Relaxed structures from a DFT study of one H2O molecule in organosilicate glass (SiCOH) with CH2 as a quarter of its bridges (modelled as Si32C16O48H32)

They can include metastable forms, forms that only their symmetry keeps from distorting, and reference structures, such as a clean host or a free molecule. Many lattices were held, and may come from another functional. Learned potentials proposed many of the starting structures, and made any amorphous part.

A cell of the film with one added H2O (16 C, 34 H, 49 O and 32 Si atoms), relaxed in r2SCAN+rVV10:
131
Lattice="11.7516 0.0653 0.281 0.067 12.158 -0.0849 0.2799 -0.0834 11.991" pbc="T T T"
Si 5.63 5.699 0.094
H 4.806 8.006 0.128
H 5.143 3.317 0.191
O 7.236 6.006 0.179
C 4.562 11.676 0.166
H 5.162 0.386 0.333
O 1.993 0.666 0.622
Si 2.804 6.619 0.554
C 4.577 7.102 0.71
Si 8.137 7.229 0.761
O 7.265 10.439 0.914
C 5.239 4.092 0.965
Si 1.698 2.196 1.055
O 0.163 10.883 1.134
O 1.729 7.693 1.168
O 2.677 5.262 1.473
O 9.438 6.664 1.549
H 6.091 3.8 1.594
Si 10.307 11.137 1.569
H 9.373 1.283 1.808
O 0.273 2.232 1.784
H 4.767 7.327 1.764
O 7.171 7.994 1.845
Si 4.231 11.036 1.874
O 2.885 2.723 2.026
Si 3.709 4.129 2.016
O 2.7 10.538 1.991
Si 6.746 9.527 2.153
O 5.158 9.741 2.268
Si 1.157 10.746 2.437
C 9.826 0.577 2.516
O 9.782 9.854 2.458
Si 1.152 7.807 2.687
O 4.488 0.017 3.073
Si 10.041 6.525 3.061
O 11.62 6.899 3.1
O 0.723 9.313 3.097
H 9.07 0.371 3.285
Si 11.327 1.408 3.275
O 9.864 4.966 3.512
C 0.773 0.031 3.623
O 4.139 4.439 3.56
O 7.456 9.902 3.567
O 2.365 7.404 3.681
Si 9.016 9.442 3.832
H 1.715 0.531 3.882
C 9.12 7.638 4.218
H 8.091 7.258 4.29
H 0.442 11.824 4.496
Si 4.616 0.488 4.611
H 0.421 2.8 4.584
O 4.179 2.054 4.674
C 11.116 2.585 4.702
H 4.976 6.714 4.687
Si 4.699 3.564 4.801
O 6.329 3.583 4.82
H 7.061 0.747 4.875
Si 10.151 4.143 4.891
O 9.566 10.325 5.079
Si 2.638 7.08 5.239
H 9.588 7.5 5.202
H 6.554 11.322 5.302
C 6.258 0.237 5.422
O 1.812 5.711 5.544
O 3.57 11.866 5.452
H 10.851 1.982 5.582
C 4.434 6.959 5.612
O 8.767 3.78 5.65
O 10.95 5.203 5.858
H 4.795 7.94 5.947
Si 7.239 3.808 6.185
O 4.252 4.224 6.217
O 2.031 8.231 6.238
H 7.204 6.278 6.437
Si 0.549 5.273 6.46
O 11.216 8.89 6.598
Si 10.15 10.116 6.575
Si 4.876 5.628 6.822
O 10.95 11.492 6.933
Si 3.194 0.257 7.04
O 2.06 1.411 6.976
O 0.922 3.805 7.016
C 6.729 5.433 6.952
Si 6.183 0.829 7.197
Si 0.718 8.268 7.199
H 7.949 9.321 7.372
C 6.97 2.488 7.476
O 4.59 0.851 7.62
Si 0.996 2.379 7.712
C 0.334 6.552 7.782
C 8.825 9.796 7.831
O 2.718 11.179 7.847
H 7.965 2.281 7.902
O 11.271 1.759 7.965
H 7.06 5.463 7.998
H 4.071 9.48 8.071
O 6.975 11.932 8.136
H 6.397 2.948 8.297
O 4.144 5.891 8.272
Si 10.899 0.241 8.369
H 4.24 7.972 8.361
O 1.018 9.268 8.449
H 11.084 6.565 8.506
H 9.241 9.055 8.529
H 1.051 6.315 8.579
O 4.589 8.847 8.591
Si 8.261 11.255 8.829
O 9.424 0.183 9.021
Si 1.607 10.706 8.957
O 0.363 11.764 8.997
O 1.402 2.576 9.251
O 3.72 3.716 9.761
Si 4.035 5.315 9.801
O 3.367 1.154 10.342
Si 2.653 2.61 10.254
H 2.586 7.222 10.29
O 7.907 10.815 10.353
O 5.504 5.476 10.491
H 8.283 8.002 10.507
H 3.19 9.809 10.478
C 2.418 10.586 10.591
H 1.754 5.705 10.652
C 2.716 6.226 10.743
H 9.933 8.164 11.113
H 1.695 10.222 11.332
Si 3.254 12.071 11.337
C 8.877 8.31 11.379
H 5.38 10.851 11.557
O 2.03 3.018 11.695
Si 8.577 10.126 11.66
O 9.95 10.902 12.066

A cell of the film with one added H2O (16 C, 34 H, 49 O and 32 Si atoms), relaxed in r2SCAN+rVV10:
131
Lattice="11.7516 0.0653 0.281 0.067 12.158 -0.0849 0.2799 -0.0834 11.991" pbc="T T T"
H 5.146 3.312 0.149
O 7.245 6 0.172
H 4.834 8.008 0.194
C 4.56 11.667 0.178
H 5.151 0.383 0.355
Si 2.812 6.624 0.538
O 1.978 0.64 0.627
C 4.591 7.085 0.738
Si 8.15 7.216 0.752
C 5.244 4.076 0.933
O 7.268 10.417 0.901
Si 1.678 2.169 1.057
O 0.167 10.874 1.134
O 1.74 7.693 1.166
O 2.671 5.241 1.42
O 9.455 6.624 1.533
H 6.09 3.773 1.565
Si 10.311 11.13 1.561
H 9.372 1.273 1.816
O 0.265 2.218 1.806
H 4.773 7.273 1.801
O 7.2 7.982 1.848
Si 4.236 11.017 1.884
O 2.89 2.71 1.984
Si 3.71 4.12 1.976
O 2.703 10.527 2.007
Si 6.756 9.513 2.148
O 5.166 9.718 2.261
O 9.783 9.84 2.437
Si 1.155 10.731 2.442
C 9.823 0.562 2.521
Si 1.157 7.793 2.681
O 4.578 12.154 2.992
Si 10.048 6.51 3.062
O 11.624 6.882 3.083
O 0.719 9.296 3.095
H 9.061 0.347 3.283
Si 11.317 1.39 3.296
O 4.138 4.435 3.519
O 9.867 4.951 3.506
C 0.765 0.012 3.634
O 7.463 9.897 3.56
O 2.364 7.379 3.675
Si 9.026 9.438 3.819
H 1.707 0.511 3.898
C 9.127 7.633 4.207
H 8.099 7.255 4.287
H 0.437 11.798 4.506
Si 4.62 0.487 4.609
O 4.186 2.054 4.64
H 0.414 2.786 4.599
C 11.108 2.574 4.717
H 4.964 6.795 4.713
Si 4.699 3.568 4.767
O 6.328 3.585 4.794
H 7.065 0.739 4.906
Si 10.145 4.136 4.896
O 9.582 10.33 5.056
Si 2.61 7.082 5.247
H 9.602 7.496 5.189
H 6.541 11.32 5.333
C 6.251 0.236 5.444
O 3.563 11.875 5.441
H 10.84 1.978 5.601
O 8.756 3.773 5.644
O 1.791 5.71 5.555
C 4.402 6.986 5.638
O 10.932 5.21 5.853
H 4.724 7.964 6.017
Si 7.225 3.815 6.168
O 4.245 4.23 6.175
O 1.968 8.244 6.203
H 7.184 6.283 6.386
Si 0.523 5.283 6.472
O 11.165 8.887 6.628
Si 10.126 10.127 6.57
Si 4.857 5.628 6.812
O 2.035 1.437 6.914
C 6.716 5.444 6.919
O 10.93 11.495 6.944
Si 3.164 0.279 7.019
O 0.883 3.813 7.025
Si 6.151 0.85 7.212
Si 0.689 8.268 7.205
H 7.877 9.414 7.273
C 6.947 2.507 7.472
O 4.553 0.884 7.611
Si 0.982 2.382 7.697
C 0.313 6.558 7.793
C 8.757 9.827 7.784
O 2.665 11.232 7.838
H 7.941 2.301 7.899
O 11.261 1.754 7.982
H 7.061 5.487 7.96
O 6.925 11.962 8.181
H 6.379 2.98 8.289
O 4.139 5.829 8.263
Si 10.88 0.239 8.384
O 1.009 9.273 8.445
H 11.071 6.56 8.535
H 9.117 9.036 8.457
H 1.031 6.313 8.587
Si 8.23 11.27 8.825
Si 1.59 10.714 8.944
O 9.395 0.19 9.021
O 0.324 11.748 9.026
O 1.432 2.552 9.225
O 3.717 3.727 9.843
Si 4.036 5.328 9.804
Si 2.646 2.605 10.264
H 2.678 7.288 10.278
O 7.902 10.784 10.343
O 3.383 1.164 10.378
H 3.214 9.818 10.441
O 5.514 5.501 10.483
H 8.352 7.975 10.493
H 1.747 5.832 10.621
C 2.432 10.582 10.569
C 2.745 6.283 10.724
H 9.978 8.158 11.144
H 1.73 10.184 11.314
Si 3.256 12.063 11.344
O 11.423 5.057 11.397
C 8.914 8.298 11.38
H 5.393 10.853 11.57
O 1.935 2.98 11.685
H 11.909 4.275 11.701
Si 8.588 10.112 11.652
Si 5.918 5.61 12.076
O 9.951 10.907 12.058
H 10.946 5.382 12.176

A cell of the film with one added H2O (16 C, 34 H, 49 O and 32 Si atoms), relaxed in r2SCAN+rVV10:
131
Lattice="11.7516 0.0653 0.281 0.067 12.158 -0.0849 0.2799 -0.0834 11.991" pbc="T T T"
O 7.205 5.994 0.179
H 4.793 8.011 0.164
C 4.556 11.705 0.178
H 5.135 0.431 0.361
O 1.973 0.664 0.629
Si 2.781 6.618 0.556
C 4.556 7.093 0.72
Si 8.118 7.207 0.761
C 5.164 4.065 0.87
O 7.27 10.419 0.892
Si 1.664 2.192 1.065
O 0.173 10.858 1.134
O 1.708 7.702 1.159
H 6.042 3.683 1.414
O 2.645 5.265 1.477
O 9.41 6.625 1.556
Si 10.315 11.102 1.564
O 0.235 2.221 1.789
H 4.745 7.295 1.78
O 7.163 7.986 1.845
H 9.3 1.223 1.873
Si 4.235 11.045 1.88
O 2.843 2.729 2.042
Si 3.69 4.123 1.985
O 2.707 10.539 1.999
Si 6.751 9.525 2.142
O 5.165 9.749 2.26
O 9.792 9.799 2.432
Si 1.162 10.743 2.443
C 9.817 0.516 2.533
O 7.852 3.111 2.503
H 8.544 3.79 2.464
Si 1.148 7.81 2.683
O 4.497 0.022 3.079
Si 10.037 6.524 3.062
O 11.61 6.906 3.097
O 0.731 9.313 3.113
H 9.093 0.283 3.326
Si 11.297 1.383 3.276
H 7.379 3.296 3.334
O 4.18 4.439 3.515
O 9.871 4.955 3.509
C 0.774 0.033 3.622
O 7.468 9.903 3.552
O 2.371 7.39 3.658
Si 9.024 9.428 3.817
H 1.715 0.546 3.862
C 9.109 7.625 4.221
H 8.079 7.25 4.288
H 0.464 11.826 4.504
Si 4.631 0.5 4.612
H 0.378 2.742 4.628
O 4.196 2.068 4.663
C 11.073 2.554 4.713
H 4.998 6.772 4.707
Si 4.699 3.582 4.783
O 6.337 3.604 4.843
H 7.074 0.784 4.872
Si 10.152 4.137 4.903
O 9.591 10.316 5.053
Si 2.637 7.09 5.223
H 9.576 7.489 5.206
H 6.587 11.351 5.293
C 6.278 0.263 5.421
O 1.828 5.71 5.532
O 3.589 11.882 5.455
H 10.774 1.946 5.58
C 4.428 6.989 5.622
O 8.755 3.837 5.668
O 10.971 5.204 5.838
H 4.755 7.972 5.984
Si 7.234 3.838 6.228
O 4.244 4.246 6.187
O 2.005 8.245 6.191
Si 0.567 5.272 6.448
H 7.183 6.298 6.482
O 11.2 8.873 6.609
Si 10.156 10.111 6.558
Si 4.842 5.647 6.828
O 10.961 11.481 6.926
Si 3.21 0.266 7.045
O 2.085 1.429 6.975
O 0.925 3.8 6.997
C 6.697 5.452 6.987
Si 6.196 0.843 7.2
Si 0.725 8.265 7.189
H 7.926 9.373 7.295
C 6.986 2.498 7.498
O 4.606 0.866 7.623
Si 1.006 2.381 7.707
C 0.357 6.547 7.774
C 8.807 9.802 7.791
O 2.722 11.202 7.849
H 7.988 2.285 7.905
O 11.288 1.747 7.956
H 7.008 5.479 8.04
O 6.982 11.937 8.14
H 6.425 2.942 8.335
O 4.084 5.862 8.258
Si 10.916 0.229 8.363
O 1.037 9.262 8.438
H 11.112 6.554 8.511
H 9.186 9.024 8.469
H 1.086 6.309 8.559
Si 8.274 11.253 8.816
Si 1.626 10.701 8.944
O 9.437 0.174 9.011
O 0.37 11.749 8.998
O 1.396 2.597 9.248
O 3.713 3.723 9.8
Si 4.005 5.328 9.793
O 3.344 1.159 10.347
Si 2.634 2.618 10.266
H 2.539 7.219 10.291
O 7.925 10.78 10.332
O 5.482 5.536 10.459
H 8.327 7.963 10.494
H 3.213 9.809 10.492
C 2.432 10.58 10.586
H 1.728 5.697 10.663
C 2.686 6.227 10.746
H 9.954 8.132 11.15
H 1.71 10.203 11.322
Si 3.244 12.079 11.345
C 8.891 8.28 11.382
Si 8.592 10.101 11.648
H 5.402 10.901 11.569
O 1.992 3.011 11.704
H 5.254 3.27 12.045
Si 5.877 5.609 12.063
O 9.966 10.872 12.055

A cell of the film with one added H2O (16 C, 34 H, 49 O and 32 Si atoms), relaxed in r2SCAN+rVV10:
131
Lattice="11.7516 0.0653 0.281 0.067 12.158 -0.0849 0.2799 -0.0834 11.991" pbc="T T T"
H 5.119 3.337 0.13
O 7.224 6.033 0.15
H 4.787 8.015 0.148
C 4.551 11.644 0.156
H 5.164 0.345 0.312
Si 2.786 6.611 0.548
O 1.988 0.646 0.617
C 4.556 7.104 0.716
Si 8.132 7.249 0.745
C 5.229 4.096 0.917
O 7.252 10.453 0.927
Si 1.695 2.176 1.05
O 0.149 10.887 1.142
O 1.71 7.685 1.157
H 6.086 3.788 1.531
O 2.663 5.248 1.458
O 9.424 6.668 1.538
Si 10.294 11.147 1.583
H 9.361 1.293 1.833
O 0.279 2.22 1.794
H 4.736 7.314 1.775
O 7.161 7.998 1.835
Si 4.219 11.023 1.871
O 2.897 2.709 2.002
Si 3.708 4.121 1.988
O 2.687 10.531 1.994
Si 6.733 9.528 2.154
O 5.143 9.729 2.271
Si 1.144 10.741 2.443
C 9.82 0.585 2.535
O 9.769 9.865 2.472
Si 1.139 7.8 2.679
O 4.484 0.012 3.058
Si 10.027 6.526 3.051
O 11.607 6.894 3.091
O 0.712 9.305 3.095
H 9.069 0.376 3.31
Si 11.326 1.407 3.288
O 4.155 4.435 3.526
O 9.847 4.966 3.502
C 0.764 0.024 3.635
O 7.437 9.893 3.573
O 2.363 7.394 3.661
Si 8.999 9.444 3.841
H 1.708 0.517 3.9
C 9.111 7.637 4.214
H 8.083 7.257 4.292
H 0.43 11.814 4.507
Si 4.611 0.487 4.595
O 4.174 2.054 4.648
H 0.417 2.814 4.586
C 11.114 2.594 4.705
H 4.98 6.747 4.702
Si 4.699 3.561 4.776
O 6.327 3.575 4.81
H 7.054 0.759 4.866
Si 10.141 4.149 4.883
O 9.529 10.327 5.096
Si 2.625 7.083 5.226
H 9.585 7.495 5.195
H 6.558 11.328 5.283
C 6.253 0.241 5.409
O 3.567 11.868 5.438
O 1.803 5.711 5.529
H 10.849 1.997 5.59
O 8.76 3.786 5.649
C 4.418 6.968 5.62
O 10.938 5.216 5.843
H 4.756 7.952 5.97
Si 7.23 3.804 6.178
O 4.238 4.224 6.184
O 2.006 8.239 6.204
Si 0.537 5.281 6.445
H 7.187 6.273 6.432
O 11.199 8.895 6.583
Si 10.137 10.122 6.584
Si 4.853 5.62 6.815
O 2.064 1.432 6.939
C 6.709 5.427 6.945
O 10.943 11.498 6.932
Si 3.185 0.264 7.023
O 0.906 3.814 7.003
Si 6.176 0.826 7.186
Si 0.706 8.274 7.178
H 7.974 9.284 7.44
C 6.968 2.482 7.47
O 4.583 0.856 7.606
Si 1.003 2.388 7.693
C 0.322 6.561 7.765
O 2.687 11.21 7.837
H 7.965 2.273 7.89
C 8.841 9.803 7.867
O 11.281 1.763 7.968
H 7.047 5.453 7.99
O 6.96 11.918 8.126
H 6.399 2.939 8.295
O 4.121 5.844 8.265
Si 10.892 0.248 8.368
O 1.008 9.27 8.43
H 11.07 6.577 8.486
H 1.038 6.324 8.564
H 9.286 9.093 8.58
H 5.312 8.516 8.832
Si 8.254 11.27 8.838
Si 1.595 10.708 8.937
O 9.408 0.211 9.005
O 0.341 11.757 9.007
O 1.433 2.593 9.225
O 5.96 8.295 9.515
H 5.873 7.334 9.645
O 3.755 3.694 9.813
Si 4.012 5.3 9.796
O 3.362 1.132 10.337
Si 2.659 2.592 10.255
H 2.548 7.193 10.273
O 7.903 10.867 10.37
O 5.493 5.541 10.466
H 8.302 8.047 10.494
H 3.177 9.785 10.479
C 2.408 10.568 10.573
H 1.734 5.675 10.661
C 2.693 6.205 10.739
H 9.946 8.209 11.133
H 1.68 10.203 11.31
Si 3.248 12.049 11.331
C 8.884 8.341 11.378
H 5.36 10.804 11.556
O 2.007 2.991 11.686
Si 8.562 10.152 11.667
Si 5.9 5.638 12.076
O 9.936 10.926 12.082

A cell of the film with one added H2O (16 C, 34 H, 49 O and 32 Si atoms), relaxed in r2SCAN+rVV10:
131
Lattice="11.7516 0.0653 0.281 0.067 12.158 -0.0849 0.2799 -0.0834 11.991" pbc="T T T"
Si 5.642 5.742 0.13
H 5.145 3.362 0.197
O 7.248 6.051 0.222
H 4.82 8.049 0.205
C 4.569 11.719 0.206
H 5.164 0.432 0.376
Si 2.812 6.654 0.594
O 1.996 0.701 0.656
C 4.585 7.135 0.766
Si 8.148 7.276 0.8
O 7.269 10.484 0.945
C 5.249 4.125 0.982
Si 1.706 2.232 1.094
O 1.736 7.729 1.206
O 0.172 10.933 1.166
O 2.683 5.291 1.503
H 6.101 3.822 1.606
O 9.45 6.717 1.589
Si 10.317 11.189 1.602
H 9.388 1.338 1.841
O 0.285 2.273 1.83
H 4.77 7.344 1.825
O 7.182 8.043 1.883
Si 4.238 11.078 1.915
Si 3.724 4.163 2.039
O 2.707 10.585 2.032
O 2.903 2.754 2.056
Si 6.753 9.574 2.188
O 5.165 9.781 2.3
C 9.835 0.628 2.549
O 9.789 9.907 2.488
Si 1.161 10.789 2.473
Si 1.162 7.848 2.727
O 4.508 0.058 3.109
Si 10.049 6.576 3.104
O 11.63 6.94 3.144
O 0.727 9.355 3.128
H 9.072 0.42 3.312
Si 11.333 1.454 3.32
O 4.167 4.48 3.576
O 9.859 5.018 3.555
O 7.465 9.959 3.598
C 0.774 0.071 3.664
O 2.38 7.454 3.718
H 1.718 0.569 3.925
Si 9.025 9.5 3.866
H 8.103 7.32 4.338
C 9.132 7.698 4.258
H 0.446 11.859 4.537
Si 4.628 0.535 4.645
H 0.43 2.855 4.617
O 4.207 2.103 4.701
C 11.125 2.638 4.742
H 4.994 6.808 4.744
Si 4.722 3.617 4.828
H 7.08 0.747 4.928
O 6.351 3.628 4.854
Si 10.156 4.196 4.933
O 9.575 10.396 5.105
H 9.605 7.564 5.24
Si 2.651 7.146 5.283
H 6.528 11.342 5.377
C 6.26 0.264 5.474
O 3.565 11.928 5.478
H 10.865 2.039 5.627
O 1.819 5.778 5.588
O 8.781 3.827 5.705
C 4.44 7.028 5.668
O 10.958 5.264 5.888
H 4.796 7.996 6.045
Si 7.247 3.861 6.226
O 4.265 4.277 6.235
O 2.021 8.307 6.258
Si 0.552 5.343 6.496
H 7.207 6.329 6.478
O 11.209 8.958 6.631
Si 10.151 10.186 6.604
Si 4.874 5.683 6.864
O 2.061 1.494 6.982
C 6.731 5.482 6.991
O 10.951 11.561 6.972
Si 3.179 0.33 7.057
O 0.918 3.879 7.065
Si 6.177 0.884 7.236
Si 0.716 8.333 7.225
H 7.938 9.406 7.384
C 6.977 2.533 7.517
O 4.582 0.896 7.656
Si 1.004 2.45 7.747
H 4.262 9.787 7.732
C 0.329 6.623 7.814
H 7.973 2.318 7.935
O 5.178 9.545 7.937
C 8.818 9.869 7.852
O 2.681 11.263 7.865
O 11.281 1.825 8.013
H 7.059 5.516 8.038
H 5.6 10.386 8.178
O 6.938 11.971 8.206
H 6.413 2.994 8.344
O 4.138 5.888 8.307
Si 10.897 0.309 8.408
H 11.075 6.64 8.532
H 9.225 9.117 8.544
O 1.01 9.332 8.479
H 1.043 6.388 8.615
Si 8.267 11.318 8.867
O 9.409 0.265 9.041
Si 1.593 10.77 8.985
O 0.342 11.819 9.052
O 1.433 2.627 9.281
O 3.754 3.753 9.839
Si 4.05 5.36 9.838
Si 2.671 2.654 10.298
H 2.594 7.257 10.323
O 3.38 1.194 10.381
O 7.919 10.864 10.387
O 5.52 5.54 10.527
H 8.29 8.05 10.542
H 3.226 9.87 10.46
C 2.441 10.629 10.603
H 1.768 5.741 10.691
C 2.728 6.265 10.783
H 9.941 8.209 11.148
H 1.744 10.224 11.348
C 8.886 8.357 11.414
Si 3.196 -0.045 11.458
H 5.396 10.895 11.604
O 2.025 3.049 11.733
Si 8.587 10.172 11.697
O 9.957 10.956 12.099

A cell of the film with one added H2O (16 C, 34 H, 49 O and 32 Si atoms), relaxed in r2SCAN+rVV10:
131
Lattice="11.7516 0.0653 0.281 0.067 12.158 -0.0849 0.2799 -0.0834 11.991" pbc="T T T"
H 4.782 7.982 0.109
C 4.513 11.626 0.165
H 5.292 3.275 0.251
H 5.081 0.357 0.359
Si 2.786 6.575 0.522
O 1.945 0.618 0.607
C 4.557 7.07 0.679
Si 8.125 7.213 0.718
O 7.22 10.414 0.893
Si 1.679 2.156 1.044
C 5.274 4.09 0.99
O 1.713 7.653 1.135
O 0.124 10.853 1.123
O 2.666 5.213 1.432
O 9.422 6.639 1.504
Si 10.272 11.128 1.561
H 6.111 3.893 1.675
H 4.739 7.29 1.736
H 9.355 1.28 1.809
O 0.273 2.203 1.806
O 7.156 7.965 1.808
Si 4.187 10.978 1.868
O 2.904 2.675 1.965
Si 3.712 4.094 1.984
O 2.656 10.488 1.983
Si 6.712 9.489 2.13
O 5.123 9.687 2.248
O 9.742 9.844 2.442
Si 1.113 10.698 2.429
C 9.804 0.565 2.512
Si 1.136 7.759 2.654
Si 10.025 6.489 3.017
O 4.519 12.121 2.971
O 11.605 6.85 3.059
O 0.685 9.258 3.072
H 9.046 0.361 3.281
Si 11.309 1.376 3.281
O 4.087 4.403 3.543
O 9.853 4.93 3.467
O 7.418 9.857 3.546
C 0.734 -0.022 3.625
O 2.354 7.354 3.641
Si 8.981 9.405 3.811
H 1.681 0.461 3.9
C 9.104 7.599 4.179
H 8.079 7.211 4.258
H 0.391 11.766 4.492
Si 4.591 0.45 4.586
O 4.154 2.015 4.64
H 0.397 2.769 4.591
C 11.093 2.558 4.699
H 4.974 6.708 4.694
H 7.037 0.709 4.839
Si 4.666 3.528 4.774
O 6.296 3.552 4.784
Si 10.13 4.122 4.857
O 9.511 10.281 5.073
Si 2.616 7.037 5.205
H 9.58 7.459 5.159
H 6.529 11.282 5.265
C 6.235 0.198 5.387
O 3.555 11.833 5.439
O 1.788 5.668 5.51
H 10.812 1.967 5.583
O 8.736 3.777 5.598
C 4.404 6.923 5.61
O 10.927 5.182 5.825
H 4.735 7.904 5.975
Si 7.213 3.774 6.146
O 4.221 4.175 6.192
O 1.988 8.201 6.171
Si 0.525 5.245 6.431
H 7.17 6.234 6.43
O 11.181 8.845 6.565
Si 10.124 10.072 6.557
Si 4.837 5.578 6.813
O 2.06 1.411 6.923
C 6.692 5.384 6.935
O 10.924 11.447 6.912
Si 3.18 0.243 7.018
O 0.886 3.782 7.007
Si 6.174 0.797 7.158
Si 0.699 8.234 7.156
C 7.003 2.43 7.417
H 7.96 9.235 7.399
O 4.582 0.833 7.603
Si 0.981 2.346 7.677
H 8.023 2.186 7.756
C 0.32 6.525 7.752
C 8.824 9.748 7.842
O 2.679 11.199 7.842
O 11.262 1.713 7.926
H 7.025 5.396 7.981
O 6.948 11.867 8.091
Si 10.878 0.203 8.342
H 6.525 2.865 8.307
O 4.106 5.805 8.256
O 1 9.242 8.4
H 1.046 6.287 8.541
H 11.074 6.541 8.486
H 9.276 9.037 8.549
Si 8.244 11.224 8.799
Si 1.58 10.676 8.92
O 9.395 0.159 8.985
O 0.319 11.717 8.989
O 1.381 2.507 9.222
O 3.694 3.652 9.767
Si 4.008 5.255 9.782
H 5.358 1.493 10.221
Si 2.612 2.562 10.243
H 2.54 7.152 10.246
O 3.351 1.107 10.342
O 7.864 10.832 10.34
O 6.231 1.777 10.542
O 5.473 5.43 10.474
H 8.31 7.995 10.466
H 3.151 9.758 10.471
H 6.743 0.96 10.622
H 1.726 5.639 10.644
C 2.379 10.537 10.565
C 2.685 6.169 10.719
H 9.939 8.192 11.111
H 1.651 10.166 11.298
Si 3.208 12.015 11.335
C 8.874 8.317 11.352
Si 8.544 10.125 11.645
H 5.362 10.823 11.56
O 1.964 2.959 11.672
Si 5.901 5.585 12.058
O 7.504 5.925 12.098
O 9.906 10.914 12.058

A cell of the film with one added H2O (16 C, 34 H, 49 O and 32 Si atoms), relaxed in r2SCAN+rVV10:
131
Lattice="12.08 0.0068 0.0927 0.0092 11.5785 -0.2185 0.0942 -0.2168 11.8765" pbc="T T T"
O 8.761 7.168 0.052
H 7.052 8.341 0.126
O 6.178 8.764 0.13
O 8.527 0.622 0.195
O 2.378 2.036 0.38
H 10.313 3.994 0.361
H 1.236 9.551 0.385
C 6.639 5.386 0.471
Si 8.486 5.637 0.666
O 11.19 7.971 0.725
H 3.889 6.681 0.75
Si 3.255 0.823 1.015
Si 1.513 3.272 0.986
O 4.721 1.351 1.39
C 1.444 9.314 1.427
H 2.478 8.953 1.482
Si 11.399 1.453 1.681
O 7.142 2.21 1.736
Si 8.264 1.015 1.762
O 1.083 6.527 1.834
C 4.017 6.453 1.819
Si 0.264 7.95 1.809
O 0.318 2.694 1.911
O 2.424 4.21 1.891
H 6.899 10.612 1.912
Si 5.546 5.383 1.99
O 11.983 0.055 2.264
O 5.177 3.823 2.34
H 4.256 7.412 2.298
O 2.543 0.27 2.363
Si 5.648 2.276 2.384
Si 2.418 5.745 2.394
C 9.107 5.793 2.433
H 9.668 6.736 2.432
Si 1.276 10.863 2.391
C 9.789 1.776 2.477
H 9.616 2.859 2.481
C 7.619 11.165 2.539
H 9.847 5.018 2.672
H 8.437 10.46 2.752
O 6.372 6.001 3.271
H 9.889 1.48 3.53
H 10.689 8.902 3.47
C 11.578 8.263 3.575
Si 7.894 5.852 3.834
O 2.281 5.601 4.012
H 11.255 7.321 4.038
O 1.171 10.543 3.984
C 5.662 1.567 4.091
H 4.824 10.165 4.143
Si 6.75 0.054 4.353
H 4.637 1.338 4.414
O 8.049 4.407 4.618
O 2.104 8.162 4.575
Si 0.739 9.092 4.603
H 6.243 9.254 4.6
H 7.944 8.181 4.685
H 6.018 2.362 4.761
C 5.725 10.205 4.778
C 8.185 7.196 5.099
Si 2.206 6.661 5.205
H 9.272 7.217 5.292
O 7.96 0.361 5.458
O 0.874 6.453 6.117
O 3.503 6.492 6.134
H 0.548 1.854 6.247
Si 8.337 4.123 6.183
O 9.947 4.013 6.44
C 0.171 9.227 6.354
H 0.794 3.591 6.458
H 11.239 9.656 6.489
Si 5.076 10.216 6.5
O 7.666 2.71 6.614
Si 8.348 1.24 6.751
Si 7.465 6.896 6.797
O 4.053 8.979 6.776
O 9.954 1.454 6.927
O 5.873 7.127 6.938
H 0.843 9.914 6.887
O 4.258 0.031 6.972
C 0.415 2.686 6.951
O 7.686 5.297 7.064
Si 4.326 7.427 7.158
Si 0.254 7.557 7.159
Si 10.688 2.869 7.35
O 10.878 6.995 7.63
H 8.529 8.899 7.7
O 6.212 10.13 7.693
O 7.854 0.557 8.115
C 8.283 7.914 8.111
O 2.884 1.814 8.251
O 1.231 7.66 8.444
Si 3.851 0.546 8.467
Si 1.399 2.419 8.49
O 3.815 7.13 8.674
Si 6.783 11.262 8.727
Si 9.755 7.095 8.797
O 10.345 3.207 8.927
H 7.544 8.075 8.905
H 10.595 10.383 9.019
O 3.017 10.918 8.952
O 1.678 3.882 9.139
H 9.952 0.44 9.199
H 5.771 1.85 9.297
O 9.286 5.616 9.271
C 5.398 0.83 9.46
O 0.577 1.434 9.493
Si 2.436 7.416 9.486
C 10.372 11.253 9.65
O 7.606 10.53 9.944
Si 10.209 4.474 9.957
O 10.465 7.872 10.05
O 11.661 5.219 10.087
Si 1.11 4.822 10.315
O 2.042 6.15 10.431
O 2.629 8.748 10.388
Si 2.499 10.363 10.371
H 5.176 0.741 10.529
Si 11.919 0.379 10.568
O 0.942 10.775 10.586
Si 8.996 10.804 10.811
H 6.349 9.249 11.345
H 8.891 3.186 11.574
C 9.543 4.069 11.626
Si 10.037 8.015 11.607
O 3.418 11.003 11.557
O 1.048 3.958 11.664
H 6.386 5.965 11.672
O 9.39 9.504 11.732
H 6.56 4.222 11.82
O 11.494 1.142 11.934
